Relaxed structures from a DFT study of Sc in place of Al at the 180° domain wall on (21-30) in wurtzite AlN

They can include metastable forms and reference structures, such as a clean host or a free molecule. Learned potentials proposed many of the starting structures, and made any amorphous part.

The defect with the wall at one place (Al107N108Sc), relaxed in r2SCAN+rVV10:
216
Lattice="10.0516 0 0 0 8.0474 0 -0.0002 2.8696 26.946" pbc="T T T"
N 2.69 0.239 0.369
Al 4.591 0.248 0.374
N 7.715 0.239 0.37
Al 9.617 0.248 0.373
N 0.177 1.938 0.7
Al 2.079 1.929 0.704
N 5.202 1.939 0.702
Al 7.104 1.929 0.704
N 2.686 5.42 1.372
Al 4.595 5.42 1.38
N 7.711 5.419 1.373
Al 9.62 5.42 1.377
N 0.191 7.132 1.667
Al 2.066 7.127 1.661
N 5.216 7.132 1.67
Al 7.091 7.127 1.662
N 2.701 2.54 2.335
Al 4.581 2.537 2.332
N 7.726 2.54 2.336
Al 9.607 2.537 2.328
N 0.189 4.253 2.662
Al 2.07 4.259 2.661
N 5.214 4.253 2.669
Al 7.095 4.259 2.662
N 2.695 7.71 3.324
Al 4.584 7.711 3.33
N 7.721 7.71 3.324
Al 9.61 7.711 3.326
N 0.183 1.385 3.653
Al 2.074 1.384 3.659
N 5.209 1.386 3.66
Al 7.099 1.384 3.66
N 2.698 4.832 4.322
Al 4.586 4.831 4.328
N 7.722 4.832 4.323
Al 9.611 4.832 4.317
N 0.184 6.555 4.644
Al 2.076 6.557 4.647
Al 7.101 6.557 4.649
N 5.21 6.556 4.651
N 2.698 1.959 5.316
Al 4.588 1.958 5.319
N 7.723 1.96 5.316
Al 9.614 1.958 5.31
N 0.186 3.681 5.631
Al 2.076 3.683 5.645
Al 7.099 3.683 5.646
N 5.211 3.681 5.651
N 2.698 7.131 6.307
Al 4.588 7.13 6.311
N 7.724 7.132 6.308
Al 9.615 7.13 6.303
N 0.187 0.805 6.63
Al 2.076 0.807 6.639
N 5.212 0.807 6.644
Al 7.102 0.808 6.641
N 2.702 4.257 7.303
Al 4.592 4.256 7.312
N 7.722 4.258 7.305
Al 9.613 4.258 7.282
N 0.186 5.976 7.622
Al 2.076 5.98 7.63
N 5.211 5.983 7.637
Al 7.099 5.983 7.631
N 2.699 1.379 8.299
Al 4.589 1.382 8.303
N 7.727 1.381 8.3
Al 9.62 1.381 8.286
N 0.188 3.11 8.591
Al 2.077 3.104 8.622
N 5.214 3.103 8.639
Al 7.102 3.104 8.627
Al 9.611 6.543 9.282
N 2.705 6.555 9.29
Al 4.586 6.554 9.3
N 7.729 6.559 9.29
N 0.194 8.251 9.594
Al 2.074 8.272 9.625
N 5.218 8.275 9.63
Al 7.097 8.276 9.626
Al 9.613 3.697 10.244
N 2.722 3.686 10.28
Al 4.594 3.688 10.305
N 7.736 3.689 10.288
N 0.177 5.4 10.594
Al 2.09 5.393 10.587
N 5.201 5.399 10.596
Al 7.11 5.401 10.588
Al 9.62 8.867 11.214
N 2.706 8.862 11.255
Al 4.606 8.884 11.269
N 7.719 8.873 11.257
N 0.22 2.491 11.441
Al 2.106 2.51 11.565
N 5.228 2.532 11.608
Al 7.125 2.522 11.59
Al 0.277 6.042 12.34
N 2.18 5.986 12.343
Al 5.297 6.003 12.347
N 7.192 6.004 12.338
Al 2.786 7.681 12.681
N 4.686 7.691 12.686
Al 7.819 7.691 12.683
N 9.727 7.737 12.674
Sc 0.142 3.107 13.347
N 2.245 3.101 13.317
Al 5.314 3.117 13.363
N 7.28 3.115 13.356
Al 2.81 4.822 13.636
N 4.695 4.834 13.654
Al 7.793 4.878 13.662
N 9.645 5.003 13.685
N 2.164 8.279 14.323
Al 5.303 8.273 14.321
N 7.178 8.265 14.324
Al 0.278 8.247 14.351
Al 2.804 1.953 14.644
Al 7.786 1.927 14.7
N 4.696 1.952 14.66
N 9.64 1.84 14.801
Al 0.28 5.424 15.347
N 2.172 5.399 15.308
Al 5.293 5.411 15.33
N 7.175 5.409 15.336
Al 2.785 7.126 15.655
N 4.672 7.133 15.657
Al 7.816 7.127 15.665
N 9.704 7.122 15.695
N 2.168 2.522 16.313
Al 5.292 2.53 16.332
N 7.172 2.531 16.343
Al 0.275 2.506 16.371
N 9.705 4.243 16.649
Al 2.781 4.251 16.644
N 4.67 4.255 16.649
Al 7.809 4.253 16.651
Al 0.272 7.706 17.339
N 2.163 7.701 17.316
Al 5.298 7.704 17.316
N 7.189 7.707 17.32
Al 2.786 9.424 17.649
N 4.673 9.425 17.653
Al 7.813 9.428 17.663
N 9.702 9.421 17.698
Al 0.272 4.826 18.314
N 2.162 4.827 18.305
Al 5.3 4.828 18.308
N 7.191 4.829 18.311
Al 2.787 6.551 18.641
N 4.678 6.552 18.642
Al 7.812 6.553 18.645
N 9.702 6.547 18.654
Al 0.277 10.002 19.336
N 2.167 10.002 19.31
Al 5.299 10.001 19.31
N 7.187 10.002 19.318
Al 2.788 3.679 19.634
N 4.678 3.679 19.634
Al 7.813 3.679 19.639
N 9.703 3.68 19.643
Al 0.275 7.126 20.309
N 2.166 7.127 20.3
Al 5.301 7.127 20.3
N 7.191 7.128 20.303
Al 2.79 8.85 20.635
N 4.678 8.85 20.635
Al 7.814 8.851 20.64
N 9.704 8.847 20.65
Al 0.276 4.255 21.299
N 2.166 4.254 21.293
Al 5.301 4.253 21.293
N 7.191 4.255 21.296
Al 2.79 5.977 21.626
N 4.679 5.976 21.625
Al 7.815 5.978 21.628
N 9.704 5.976 21.632
Al 0.276 9.425 22.303
N 2.168 9.427 22.294
Al 5.301 9.426 22.294
N 7.192 9.427 22.297
Al 2.792 3.105 22.616
N 4.68 3.105 22.618
Al 7.817 3.105 22.618
N 9.706 3.104 22.622
Al 0.278 6.552 23.286
N 2.168 6.55 23.284
Al 5.303 6.552 23.282
N 7.193 6.55 23.285
Al 2.793 8.272 23.614
N 4.682 8.273 23.619
Al 7.818 8.272 23.616
N 9.707 8.272 23.624
Al 0.281 3.678 24.282
N 2.163 3.683 24.274
Al 5.307 3.677 24.28
N 7.188 3.684 24.276
Al 2.796 5.399 24.612
N 4.676 5.396 24.607
Al 7.822 5.399 24.613
N 9.702 5.396 24.609
Al 0.286 8.857 25.284
N 2.161 8.852 25.274
Al 5.311 8.856 25.281
N 7.185 8.852 25.275
Al 2.783 10.564 25.563
N 4.691 10.564 25.57
Al 7.808 10.563 25.564
N 9.717 10.564 25.57
Al 0.273 6.008 26.239
N 2.175 5.997 26.241
Al 5.298 6.007 26.239
N 7.2 5.997 26.242
Al 2.787 7.688 26.57
N 4.687 7.697 26.574
Al 7.811 7.688 26.57
N 9.712 7.697 26.573

The defect with the wall at one place (Al107N108Sc), relaxed in r2SCAN+rVV10:
216
Lattice="10.0516 0 0 0 8.0474 0 -0.0002 2.8696 26.946" pbc="T T T"
N 2.69 0.239 0.37
Al 4.591 0.248 0.374
N 7.716 0.239 0.37
Al 9.617 0.249 0.373
N 0.177 1.939 0.701
Al 2.079 1.929 0.704
N 5.202 1.939 0.702
Al 7.104 1.929 0.704
N 2.686 5.42 1.372
Al 4.594 5.42 1.379
N 7.711 5.42 1.372
Al 9.62 5.421 1.376
N 0.191 7.132 1.668
Al 2.066 7.127 1.662
N 5.216 7.132 1.67
Al 7.091 7.127 1.662
N 2.7 2.54 2.336
Al 4.58 2.537 2.332
N 7.726 2.54 2.336
Al 9.606 2.537 2.329
N 0.189 4.253 2.661
Al 2.07 4.259 2.66
N 5.214 4.253 2.668
Al 7.095 4.259 2.66
N 2.695 7.71 3.325
Al 4.583 7.712 3.331
N 7.72 7.711 3.324
Al 9.609 7.712 3.327
N 0.183 1.385 3.654
Al 2.073 1.384 3.66
N 5.208 1.386 3.66
Al 7.098 1.384 3.66
N 2.696 4.833 4.321
Al 4.584 4.832 4.326
N 7.721 4.833 4.321
Al 9.61 4.833 4.316
N 0.183 6.556 4.645
Al 2.075 6.558 4.649
Al 7.1 6.558 4.648
N 5.208 6.557 4.651
N 2.697 1.959 5.317
Al 4.586 1.959 5.318
N 7.722 1.96 5.316
Al 9.612 1.958 5.31
N 0.185 3.681 5.629
Al 2.074 3.683 5.643
N 5.209 3.682 5.648
Al 7.097 3.683 5.643
N 2.696 7.132 6.31
Al 4.586 7.133 6.311
N 7.722 7.134 6.308
Al 9.613 7.132 6.304
N 0.184 0.807 6.633
Al 2.074 0.808 6.641
N 5.21 0.809 6.645
Al 7.1 0.809 6.642
N 2.701 4.259 7.298
Al 4.588 4.258 7.306
N 7.72 4.26 7.299
Al 9.61 4.259 7.277
N 0.184 5.974 7.623
Al 2.075 5.979 7.634
N 5.208 5.982 7.637
Al 7.098 5.983 7.631
N 2.696 1.383 8.303
Al 4.588 1.384 8.305
N 7.725 1.385 8.302
Al 9.619 1.382 8.292
N 0.187 3.115 8.587
Al 2.075 3.112 8.62
N 5.212 3.109 8.632
Al 7.099 3.109 8.623
N 2.695 6.549 9.295
Al 9.611 6.543 9.278
Al 4.584 6.558 9.295
N 7.721 6.554 9.288
N 0.185 8.254 9.598
Al 2.073 8.272 9.621
N 5.21 8.28 9.633
Al 7.098 8.277 9.621
Al 9.612 3.692 10.239
N 2.715 3.694 10.275
Al 4.593 3.684 10.296
N 7.73 3.693 10.28
N 0.183 5.406 10.63
Al 2.071 5.404 10.634
N 5.211 5.405 10.622
Al 7.088 5.408 10.616
Al 9.61 8.843 11.249
N 2.716 8.844 11.282
Al 4.588 8.865 11.299
N 7.732 8.856 11.285
N 0.214 2.482 11.429
Al 2.108 2.514 11.553
N 5.22 2.528 11.597
Al 7.125 2.526 11.578
N 7.685 6.015 12.245
N 2.694 5.999 12.268
Al 4.599 6.015 12.26
Al 9.589 6.06 12.25
N 0.178 7.74 12.593
Al 2.083 7.697 12.594
N 5.194 7.711 12.6
Al 7.092 7.706 12.591
Sc 0.151 3.11 13.336
N 2.244 3.095 13.309
N 7.272 3.111 13.346
Al 5.317 3.12 13.351
Al 2.803 4.797 13.677
N 4.717 4.819 13.677
Al 7.78 4.858 13.692
N 9.662 4.98 13.721
Al 0.268 8.249 14.386
N 2.181 8.28 14.354
Al 5.286 8.281 14.361
N 7.188 8.268 14.356
Al 2.808 1.945 14.638
Al 7.791 1.922 14.691
N 4.693 1.958 14.655
N 9.64 1.845 14.794
N 2.171 5.399 15.317
Al 5.3 5.409 15.328
N 7.174 5.413 15.342
Al 0.288 5.422 15.354
Al 2.79 7.125 15.654
N 4.668 7.125 15.661
Al 7.822 7.128 15.663
N 9.703 7.116 15.702
N 2.171 2.523 16.31
Al 5.295 2.534 16.33
N 7.176 2.533 16.338
Al 0.278 2.508 16.368
Al 2.787 4.248 16.651
N 9.709 4.243 16.657
N 4.674 4.256 16.652
Al 7.814 4.252 16.655
Al 0.277 7.705 17.345
N 2.167 7.698 17.319
Al 5.303 7.702 17.32
N 7.192 7.704 17.322
Al 2.788 9.423 17.646
N 4.676 9.424 17.648
Al 7.814 9.427 17.659
N 9.704 9.42 17.695
Al 0.275 4.825 18.319
N 2.165 4.826 18.309
Al 5.303 4.828 18.31
N 7.194 4.829 18.313
Al 2.79 6.55 18.644
N 4.68 6.551 18.643
Al 7.815 6.553 18.647
N 9.705 6.546 18.657
Al 0.28 10.001 19.334
N 2.17 10.001 19.309
Al 5.301 10 19.308
N 7.19 10.002 19.315
Al 2.791 3.678 19.636
N 4.68 3.678 19.635
Al 7.815 3.678 19.64
N 9.705 3.678 19.646
Al 0.277 7.125 20.311
N 2.168 7.127 20.302
Al 5.303 7.127 20.302
N 7.193 7.128 20.305
N 9.706 8.847 20.65
Al 2.792 8.85 20.634
N 4.681 8.85 20.634
Al 7.816 8.851 20.638
Al 0.278 4.254 21.301
N 2.168 4.254 21.294
Al 5.303 4.252 21.294
N 7.193 4.254 21.297
Al 2.791 5.976 21.627
N 4.681 5.976 21.626
Al 7.816 5.977 21.629
N 9.706 5.975 21.633
Al 0.278 9.425 22.303
N 2.17 9.427 22.294
Al 5.303 9.426 22.294
N 7.194 9.427 22.297
Al 2.793 3.104 22.617
N 4.681 3.104 22.619
Al 7.818 3.104 22.618
N 9.707 3.104 22.623
N 2.169 6.55 23.285
Al 0.279 6.552 23.287
Al 5.305 6.551 23.283
N 7.195 6.55 23.286
Al 2.794 8.272 23.614
N 4.683 8.273 23.618
Al 7.819 8.272 23.615
N 9.708 8.272 23.624
Al 0.282 3.677 24.283
N 2.164 3.683 24.275
Al 5.308 3.677 24.28
N 7.189 3.683 24.276
Al 2.797 5.399 24.613
N 4.677 5.396 24.607
Al 7.822 5.399 24.613
N 9.703 5.395 24.61
Al 0.286 8.857 25.284
N 2.161 8.852 25.274
Al 5.311 8.857 25.281
N 7.186 8.852 25.274
Al 2.784 10.563 25.564
N 4.692 10.564 25.57
Al 7.809 10.563 25.564
N 9.717 10.564 25.571
Al 0.274 6.008 26.24
N 2.176 5.997 26.242
Al 5.299 6.007 26.239
N 7.2 5.997 26.242
Al 2.787 7.688 26.569
N 4.688 7.697 26.573
Al 7.811 7.688 26.569
N 9.712 7.697 26.573

The defect with the wall at one place (Al107N108Sc), relaxed in r2SCAN+rVV10:
216
Lattice="10.0516 0 0 0 8.0474 0 -0.0002 2.8696 26.946" pbc="T T T"
N 2.694 0.239 0.371
Al 4.595 0.248 0.375
N 7.719 0.239 0.372
Al 9.62 0.249 0.375
N 0.18 1.939 0.701
Al 2.082 1.929 0.705
N 5.205 1.939 0.703
Al 7.107 1.929 0.705
N 2.69 5.42 1.373
Al 4.598 5.421 1.38
N 7.714 5.42 1.374
Al 9.623 5.421 1.378
N 0.194 7.132 1.669
Al 2.07 7.127 1.663
N 5.22 7.132 1.672
Al 7.095 7.127 1.664
N 2.704 2.541 2.336
Al 4.584 2.538 2.332
N 7.729 2.541 2.337
Al 9.61 2.538 2.329
N 0.192 4.253 2.663
Al 2.073 4.26 2.661
N 5.217 4.253 2.669
Al 7.098 4.26 2.663
N 2.698 7.711 3.326
Al 4.587 7.712 3.332
N 7.723 7.711 3.327
Al 9.613 7.712 3.328
N 0.186 1.386 3.654
Al 2.076 1.385 3.66
N 5.211 1.387 3.66
Al 7.101 1.385 3.661
N 2.7 4.834 4.322
Al 4.588 4.833 4.327
N 7.724 4.833 4.324
Al 9.613 4.834 4.317
N 0.186 6.557 4.647
Al 2.078 6.559 4.65
N 5.211 6.558 4.653
Al 7.103 6.559 4.652
N 2.7 1.962 5.316
Al 4.589 1.96 5.318
N 7.725 1.961 5.318
Al 9.615 1.96 5.31
N 0.188 3.683 5.632
Al 2.077 3.685 5.644
N 5.212 3.683 5.649
Al 7.101 3.684 5.648
N 2.699 7.135 6.31
Al 4.589 7.134 6.313
N 7.725 7.133 6.312
Al 9.616 7.133 6.306
N 0.188 0.808 6.63
Al 2.077 0.811 6.64
N 5.212 0.81 6.644
Al 7.103 0.81 6.643
N 2.703 4.262 7.3
Al 4.591 4.26 7.306
N 7.723 4.26 7.306
Al 9.612 4.261 7.28
N 0.187 5.977 7.625
Al 2.078 5.983 7.635
N 5.212 5.984 7.64
Al 7.101 5.983 7.638
N 2.699 1.388 8.3
Al 4.59 1.386 8.302
N 7.728 1.384 8.301
Al 9.62 1.383 8.287
N 0.186 3.115 8.589
Al 2.076 3.115 8.623
N 5.217 3.109 8.632
Al 7.104 3.107 8.633
Al 9.615 6.546 9.283
N 2.7 6.558 9.295
Al 4.592 6.559 9.3
N 7.724 6.554 9.3
N 0.187 8.26 9.594
Al 2.075 8.281 9.619
N 5.214 8.284 9.626
Al 7.101 8.282 9.623
Al 9.615 3.69 10.24
N 2.716 3.699 10.275
Al 4.598 3.692 10.286
N 7.721 3.678 10.299
N 0.18 5.409 10.629
Al 2.076 5.411 10.623
N 5.217 5.412 10.631
Al 7.104 5.405 10.628
Al 9.609 8.849 11.241
N 2.719 8.852 11.279
Al 4.592 8.852 11.29
N 7.724 8.859 11.286
N 0.25 2.486 11.443
Al 2.102 2.526 11.574
N 5.194 2.534 11.623
Al 7.084 2.527 11.635
N 2.717 6.002 12.278
Al 4.587 5.998 12.292
N 7.725 5.977 12.297
Al 9.604 6.036 12.287
N 0.166 7.746 12.579
Al 2.079 7.71 12.58
N 5.204 7.704 12.591
Al 7.11 7.697 12.59
N 2.613 3.125 13.265
Al 4.571 3.136 13.263
N 7.648 3.099 13.295
Sc 9.744 3.128 13.267
N 5.171 4.834 13.602
Al 7.086 4.812 13.6
Al 2.116 4.874 13.608
N 0.235 5.005 13.626
N 2.17 8.267 14.349
Al 5.293 8.294 14.347
Al 0.266 8.244 14.373
N 7.192 8.264 14.353
Al 2.765 1.921 14.688
N 4.665 1.941 14.675
Al 7.793 1.905 14.709
N 9.681 1.839 14.806
Al 0.307 5.432 15.4
N 2.218 5.413 15.379
Al 5.284 5.416 15.363
N 7.193 5.405 15.352
Al 2.808 7.129 15.659
N 4.679 7.136 15.655
Al 7.822 7.111 15.652
N 9.696 7.112 15.692
N 2.164 2.528 16.332
Al 5.302 2.529 16.315
N 7.179 2.528 16.336
Al 0.283 2.51 16.371
Al 7.819 4.249 16.645
Al 2.805 4.245 16.665
N 4.682 4.246 16.659
N 9.708 4.24 16.658
Al 0.278 7.708 17.339
N 2.17 7.705 17.32
Al 5.311 7.706 17.319
N 7.199 7.7 17.317
N 4.683 9.427 17.649
Al 2.795 9.423 17.659
Al 7.818 9.422 17.66
N 9.706 9.421 17.697
Al 0.281 4.822 18.324
N 2.17 4.823 18.32
Al 5.313 4.824 18.315
N 7.202 4.823 18.312
Al 2.793 6.55 18.643
N 4.686 6.549 18.639
Al 7.82 6.549 18.643
N 9.711 6.545 18.653
Al 0.284 9.999 19.336
N 2.174 10.001 19.317
Al 5.306 10 19.309
N 7.194 9.999 19.316
Al 2.796 3.677 19.644
N 4.686 3.677 19.639
Al 7.82 3.675 19.64
N 9.71 3.675 19.648
Al 0.282 7.124 20.309
N 2.173 7.126 20.303
Al 5.308 7.125 20.3
N 7.198 7.125 20.302
Al 2.797 8.848 20.639
N 4.686 8.848 20.635
Al 7.82 8.848 20.638
N 9.71 8.845 20.651
Al 0.282 4.252 21.303
N 2.172 4.253 21.3
Al 5.309 4.251 21.297
N 7.198 4.252 21.297
Al 2.796 5.976 21.629
N 4.686 5.975 21.626
Al 7.821 5.975 21.628
N 9.711 5.974 21.633
Al 0.282 9.423 22.304
N 2.174 9.425 22.298
Al 5.307 9.424 22.295
N 7.198 9.425 22.297
Al 2.798 3.103 22.621
N 4.686 3.102 22.621
Al 7.823 3.103 22.619
N 9.712 3.102 22.625
N 2.174 6.549 23.287
N 7.199 6.549 23.286
Al 0.283 6.551 23.287
Al 5.309 6.55 23.283
Al 2.799 8.271 23.616
N 4.687 8.272 23.62
Al 7.824 8.27 23.616
N 9.713 8.271 23.625
Al 0.286 3.676 24.285
N 2.168 3.682 24.278
Al 5.312 3.676 24.282
N 7.193 3.682 24.277
Al 2.801 5.398 24.614
N 4.682 5.395 24.608
Al 7.827 5.398 24.614
N 9.707 5.395 24.61
Al 0.29 8.856 25.285
N 2.165 8.851 25.276
Al 5.316 8.856 25.282
N 7.19 8.851 25.275
Al 2.788 10.563 25.566
N 4.696 10.563 25.572
Al 7.812 10.562 25.566
N 9.721 10.563 25.573
Al 0.277 6.007 26.24
N 2.18 5.997 26.243
Al 5.303 6.007 26.24
N 7.205 5.996 26.243
Al 2.791 7.687 26.571
N 4.692 7.697 26.575
Al 7.815 7.687 26.571
N 9.716 7.696 26.575

The defect with the wall at one place (Al107N108Sc), relaxed in r2SCAN+rVV10:
216
Lattice="10.0516 0 0 0 8.0474 0 -0.0002 2.8696 26.946" pbc="T T T"
N 2.694 0.239 0.371
Al 4.595 0.249 0.376
N 7.719 0.238 0.37
Al 9.621 0.249 0.374
N 0.18 1.939 0.702
Al 2.082 1.928 0.706
N 5.206 1.94 0.704
Al 7.108 1.928 0.705
N 2.689 5.419 1.375
Al 4.597 5.42 1.382
N 7.713 5.419 1.373
Al 9.622 5.42 1.379
N 0.193 7.132 1.669
Al 2.068 7.127 1.663
N 5.219 7.132 1.672
Al 7.094 7.127 1.663
N 2.702 2.54 2.338
Al 4.582 2.537 2.333
N 7.728 2.54 2.337
Al 9.608 2.537 2.33
N 0.19 4.253 2.665
Al 2.071 4.259 2.663
N 5.215 4.253 2.671
Al 7.096 4.259 2.663
N 2.695 7.71 3.327
Al 4.584 7.711 3.332
N 7.721 7.71 3.326
Al 9.61 7.711 3.329
N 0.183 1.385 3.656
Al 2.073 1.384 3.662
N 5.208 1.386 3.662
Al 7.099 1.384 3.661
N 2.696 4.832 4.324
Al 4.584 4.832 4.328
N 7.721 4.832 4.324
Al 9.61 4.832 4.321
N 0.182 6.556 4.648
Al 2.074 6.557 4.651
N 5.208 6.557 4.653
Al 7.1 6.557 4.651
N 2.695 1.959 5.319
Al 4.585 1.958 5.32
N 7.721 1.959 5.319
Al 9.611 1.958 5.313
N 0.183 3.681 5.637
Al 2.072 3.683 5.648
Al 7.097 3.683 5.648
N 5.207 3.682 5.651
N 2.694 7.132 6.311
Al 4.584 7.132 6.312
N 7.72 7.132 6.311
Al 9.61 7.132 6.306
N 0.182 0.806 6.635
Al 2.072 0.809 6.643
N 5.206 0.808 6.646
Al 7.097 0.808 6.643
N 2.695 4.258 7.305
Al 4.584 4.257 7.308
N 7.718 4.258 7.306
Al 9.607 4.258 7.288
N 0.181 5.977 7.626
Al 2.072 5.981 7.635
N 5.206 5.981 7.638
Al 7.095 5.981 7.636
N 2.692 1.385 8.304
Al 4.583 1.384 8.305
N 7.72 1.383 8.302
Al 9.611 1.382 8.292
N 0.179 3.111 8.602
Al 2.068 3.11 8.63
N 5.208 3.108 8.635
Al 7.097 3.107 8.632
Al 9.607 6.548 9.282
N 2.693 6.556 9.293
Al 4.583 6.555 9.297
N 7.718 6.554 9.295
N 0.179 8.262 9.604
Al 2.069 8.278 9.627
N 5.207 8.279 9.629
Al 7.096 8.279 9.626
N 2.699 3.694 10.286
Al 4.581 3.689 10.291
N 7.714 3.68 10.297
Al 9.611 3.685 10.257
N 0.173 5.41 10.622
Al 2.067 5.411 10.622
N 5.209 5.411 10.628
Al 7.096 5.408 10.622
N 2.699 8.842 11.287
Al 4.581 8.848 11.288
Al 9.608 8.849 11.252
N 7.714 8.856 11.287
N 0.229 2.498 11.494
Al 2.094 2.523 11.598
N 5.17 2.531 11.622
Al 7.056 2.525 11.609
N 2.702 5.997 12.274
Al 4.576 5.992 12.285
N 7.719 5.983 12.288
Al 9.606 6.017 12.279
N 0.176 7.735 12.609
Al 2.062 7.709 12.623
N 5.219 7.705 12.621
Al 7.098 7.706 12.625
N 2.665 3.104 13.294
Al 4.564 3.112 13.301
N 7.58 3.103 13.289
Sc 9.626 3.108 13.315
N 5.147 4.838 13.601
Al 7.054 4.832 13.578
Al 2.117 4.853 13.597
N 0.229 4.967 13.61
N 2.7 8.275 14.258
Al 4.593 8.296 14.259
N 7.712 8.291 14.267
Al 9.623 8.267 14.281
Al 2.116 1.92 14.628
Al 7.057 1.924 14.6
N 5.158 1.95 14.615
N 0.239 1.844 14.713
N 7.189 5.4 15.337
Al 0.311 5.438 15.378
N 2.211 5.408 15.367
Al 5.287 5.42 15.358
Al 2.803 7.105 15.691
N 4.703 7.12 15.687
Al 7.803 7.089 15.684
N 9.7 7.097 15.708
N 7.199 2.531 16.346
Al 0.314 2.526 16.405
N 2.222 2.545 16.374
Al 5.287 2.541 16.369
Al 7.83 4.241 16.628
N 9.715 4.242 16.642
Al 2.821 4.253 16.662
N 4.69 4.258 16.663
Al 0.288 7.712 17.321
N 2.172 7.713 17.321
Al 5.322 7.707 17.32
N 7.199 7.707 17.32
Al 7.828 9.428 17.645
Al 2.813 9.425 17.664
N 4.69 9.419 17.665
N 9.709 9.422 17.681
Al 0.287 4.832 18.314
N 2.177 4.834 18.317
Al 5.324 4.835 18.318
N 7.213 4.829 18.301
Al 2.8 6.555 18.648
N 4.691 6.555 18.646
Al 7.83 6.552 18.643
N 9.719 6.553 18.648
Al 0.289 9.999 19.33
N 2.179 10.001 19.32
Al 5.319 10.001 19.319
N 7.205 10.001 19.31
Al 2.801 3.681 19.639
N 4.693 3.68 19.636
Al 7.827 3.679 19.632
N 9.718 3.679 19.638
Al 0.288 7.127 20.306
N 2.179 7.131 20.306
Al 5.314 7.128 20.304
N 7.205 7.128 20.301
N 9.716 8.848 20.646
Al 2.802 8.852 20.642
N 4.692 8.851 20.64
Al 7.826 8.851 20.636
Al 0.288 4.254 21.297
N 2.178 4.255 21.297
Al 5.314 4.254 21.296
N 7.204 4.254 21.291
Al 2.801 5.978 21.629
N 4.691 5.977 21.628
Al 7.826 5.977 21.626
N 9.716 5.976 21.629
Al 0.286 9.426 22.302
N 2.178 9.428 22.3
Al 5.312 9.426 22.298
N 7.204 9.427 22.295
Al 2.802 3.106 22.62
N 4.691 3.105 22.62
Al 7.827 3.105 22.616
N 9.716 3.105 22.62
N 7.203 6.55 23.284
Al 0.287 6.552 23.285
N 2.177 6.55 23.287
Al 5.313 6.552 23.285
Al 2.802 8.272 23.618
N 4.691 8.273 23.621
Al 7.827 8.272 23.615
N 9.716 8.273 23.623
Al 0.289 3.678 24.282
N 2.171 3.684 24.277
Al 5.315 3.678 24.282
N 7.196 3.683 24.274
Al 2.804 5.399 24.614
N 4.684 5.396 24.608
Al 7.829 5.399 24.613
N 9.71 5.396 24.608
Al 0.292 8.857 25.284
N 2.167 8.852 25.276
Al 5.318 8.857 25.284
N 7.192 8.851 25.274
Al 2.789 10.564 25.566
N 4.698 10.565 25.572
Al 7.814 10.563 25.564
N 9.723 10.565 25.571
Al 0.278 6.008 26.24
N 2.181 5.997 26.243
Al 5.304 6.008 26.241
N 7.206 5.996 26.242
Al 2.791 7.688 26.572
N 4.693 7.698 26.576
Al 7.816 7.687 26.57
N 9.717 7.697 26.574
